Relaxed structures from a DFT study of a free-standing 1.84 nm thick (111) film of CoSi2 (Fm-3m); 18 atomic layers, both faces Si-terminated and cut 0.77 Å above the next Co layer

They can include metastable forms, forms that only their symmetry keeps from distorting, and reference structures, such as a clean host or a free molecule. Many lattices were held, and may come from another functional.

A film (6 Co and 12 Si atoms), relaxed in PBEsol:
18
Lattice="3.757 0 0 1.8785 3.2536 0 0 0 31.9" pbc="T T F"
Si 1.878 1.085 7.615
Co 0 0 8.269
Si 3.757 2.169 9.035
Si 0 0 10.557
Co 3.757 2.169 11.344
Si 1.878 1.085 12.105
Si 3.757 2.169 13.645
Co 1.878 1.085 14.417
Si 0 0 15.179
Si 1.878 1.085 16.721
Co 0 0 17.483
Si 3.757 2.169 18.255
Si 0 0 19.795
Co 3.757 2.169 20.556
Si 1.878 1.085 21.343
Si 3.757 2.169 22.865
Co 1.878 1.085 23.631
Si 0 0 24.285

A film (6 Co and 12 Si atoms), relaxed in r2SCAN:
18
Lattice="3.757 0 0 1.8785 3.2536 0 0 0 31.9" pbc="T T F"
Si 1.878 1.085 7.621
Co 0 0 8.278
Si 3.757 2.169 9.052
Si 0 0 10.567
Co 3.757 2.169 11.353
Si 1.878 1.085 12.117
Si 3.757 2.169 13.657
Co 1.878 1.085 14.421
Si 0 0 15.176
Si 1.878 1.085 16.724
Co 0 0 17.479
Si 3.757 2.169 18.243
Si 0 0 19.783
Co 3.757 2.169 20.547
Si 1.878 1.085 21.333
Si 3.757 2.169 22.848
Co 1.878 1.085 23.622
Si 0 0 24.279
